Relaxed surfaces of NiCuTe (P4/nmm)

Miller indices refer to the conventional cell with roughly a = 3.9 Å, c = 5.9 Å. A slab's termination, or an adsorbate's site, needn't be the most stable one. Unless it was free, the lattice is the bulk crystal's, which may come from another functional.

A (001) slab (4 Cu, 4 Ni and 4 Te atoms), relaxed in r2SCAN:
12
Lattice="4.0691 0 0 0 4.0691 0 0 0 23.2183" pbc="T T F"
Te 0 2.035 7.024
Cu 2.035 0 7.32
Ni 0 0 8.715
Ni 2.035 2.035 8.715
Cu 0 2.035 10.22
Te 2.035 0 10.317
Te 0 2.035 12.901
Cu 2.035 0 12.998
Ni 0 0 14.503
Ni 2.035 2.035 14.503
Cu 0 2.035 15.899
Te 2.035 0 16.194

A (001) slab with H added as an adsorbate (8 Cu, 1 H, 8 Ni and 8 Te atoms), relaxed in r2SCAN with the first 12 atoms held:
25
Lattice="4.0691 4.0691 0 -4.0691 4.0691 0 0 0 23.2183" pbc="T T F"
Te 0 2.035 5.774
Te 0 6.104 5.774
Cu -2.035 4.069 6.07
Cu 2.035 4.069 6.07
Ni 0 0 7.465
Ni -2.035 2.035 7.465
Ni 2.035 2.035 7.465
Ni 0 4.069 7.465
Cu 0 2.035 8.97
Cu 0 6.104 8.97
Te -2.035 4.069 9.067
Te 2.035 4.069 9.067
Te 0 2.035 11.644
Te 0 6.104 11.646
Cu -2.035 4.069 11.732
Cu 2.035 4.069 11.732
Ni 0 4.098 13.234
Ni -2.006 6.104 13.234
Ni 2.006 6.104 13.234
Ni 0 8.109 13.234
Cu 0 2.035 14.579
Te -2.035 4.069 14.891
Te 2.035 4.069 14.891
Cu 0 6.104 14.898
H 0 6.104 16.411

A (001) slab with CO added as an adsorbate (1 C, 8 Cu, 8 Ni, 1 O and 8 Te atoms), relaxed in r2SCAN with the first 12 atoms held:
26
Lattice="4.0691 4.0691 0 -4.0691 4.0691 0 0 0 23.2183" pbc="T T F"
Te 0 2.035 5.774
Te 0 6.104 5.774
Cu -2.035 4.069 6.07
Cu 2.035 4.069 6.07
Ni 0 0 7.465
Ni -2.035 2.035 7.465
Ni 2.035 2.035 7.465
Ni 0 4.069 7.465
Cu 0 2.035 8.97
Cu 0 6.104 8.97
Te -2.035 4.069 9.067
Te 2.035 4.069 9.067
Te 0 2.035 11.601
Cu -2.035 4.069 11.745
Cu 2.035 4.069 11.745
Te 0 6.104 11.674
Ni 0 0.078 13.261
Ni -1.956 2.035 13.261
Ni 1.956 2.035 13.261
Ni 0 3.991 13.261
Cu 0 6.104 14.544
Cu 0 2.035 14.93
Te -2.035 4.069 14.874
Te 2.035 4.069 14.874
C 0 2.035 16.776
O 0 2.035 17.912

A (001) slab (8 Cu, 8 Ni and 8 Te atoms), relaxed in HSE06+D4 with the first 12 atoms held:
24
Lattice="4.0691 4.0691 0 -4.0691 4.0691 0 0 0 23.2183" pbc="T T F"
Te 0 2.035 5.774
Te 0 6.104 5.774
Cu -2.035 4.069 6.07
Cu 2.035 4.069 6.07
Ni 0 0 7.465
Ni -2.035 2.035 7.465
Ni 2.035 2.035 7.465
Ni 0 4.069 7.465
Cu 0 2.035 8.97
Cu 0 6.104 8.97
Te -2.035 4.069 9.067
Te 2.035 4.069 9.067
Te 0 2.035 11.61
Te 0 6.104 11.61
Cu -2.035 4.069 11.667
Cu 2.035 4.069 11.667
Ni 0 0 13.166
Ni -2.035 2.035 13.166
Ni 2.035 2.035 13.166
Ni 0 4.069 13.166
Cu 0 2.035 14.597
Cu 0 6.104 14.597
Te -2.035 4.069 14.802
Te 2.035 4.069 14.802

A (001) slab with H added as an adsorbate (8 Cu, 1 H, 8 Ni and 8 Te atoms), relaxed in HSE06+D4 with the first 12 atoms held:
25
Lattice="4.0691 4.0691 0 -4.0691 4.0691 0 0 0 23.2183" pbc="T T F"
Te 0 2.035 5.774
Te 0 6.104 5.774
Cu -2.035 4.069 6.07
Cu 2.035 4.069 6.07
Ni 0 0 7.465
Ni -2.035 2.035 7.465
Ni 2.035 2.035 7.465
Ni 0 4.069 7.465
Cu 0 2.035 8.97
Cu 0 6.104 8.97
Te -2.035 4.069 9.067
Te 2.035 4.069 9.067
Te 0 2.035 11.582
Cu -2.035 4.069 11.653
Cu 2.035 4.069 11.653
Te 0 6.104 11.669
Ni 0 0.008 13.151
Ni -2.027 2.035 13.151
Ni 2.027 2.035 13.151
Ni 0 4.061 13.151
Cu 0 2.035 14.583
Te -2.035 4.069 14.773
Te 2.035 4.069 14.773
Cu 0 6.104 14.764
H 0 6.104 16.282

A (001) slab with H added as an adsorbate (8 Cu, 1 H, 8 Ni and 8 Te atoms), relaxed in HSE06+D4 with the first 12 atoms held:
25
Lattice="4.0691 4.0691 0 -4.0691 4.0691 0 0 0 23.2183" pbc="T T F"
Te 0 2.035 5.774
Te 0 6.104 5.774
Cu -2.035 4.069 6.07
Cu 2.035 4.069 6.07
Ni 0 0 7.465
Ni -2.035 2.035 7.465
Ni 2.035 2.035 7.465
Ni 0 4.069 7.465
Cu 0 2.035 8.97
Cu 0 6.104 8.97
Te -2.035 4.069 9.067
Te 2.035 4.069 9.067
Te 0 2.017 11.623
Te 0 6.15 11.608
Cu -2.133 4.049 11.683
Cu 2.133 4.049 11.683
Ni 0 4.108 13.018
Ni -1.996 6.06 13.188
Ni 1.996 6.06 13.188
Ni 0 8.115 13.498
Cu 0 2.207 14.525
Cu 0 5.972 14.668
Te -1.861 3.989 14.848
Te 1.861 3.989 14.848
H 0 0.579 14.865

A (001) slab with CO added as an adsorbate (1 C, 8 Cu, 8 Ni, 1 O and 8 Te atoms), relaxed in HSE06+D4 with the first 12 atoms held:
26
Lattice="4.0691 4.0691 0 -4.0691 4.0691 0 0 0 23.2183" pbc="T T F"
Te 0 2.035 5.774
Te 0 6.104 5.774
Cu -2.035 4.069 6.07
Cu 2.035 4.069 6.07
Ni 0 0 7.465
Ni -2.035 2.035 7.465
Ni 2.035 2.035 7.465
Ni 0 4.069 7.465
Cu 0 2.035 8.97
Cu 0 6.104 8.97
Te -2.035 4.069 9.067
Te 2.035 4.069 9.067
Te 0 2.035 11.588
Te 0 6.104 11.623
Cu -2.035 4.069 11.664
Cu 2.035 4.069 11.664
Ni 0 0.04 13.173
Ni -1.995 2.035 13.173
Ni 1.995 2.035 13.173
Ni 0 4.03 13.173
Cu 0 6.104 14.55
Cu 0 2.035 14.806
Te -2.035 4.069 14.759
Te 2.035 4.069 14.759
C 0 2.035 16.684
O 0 2.035 17.811
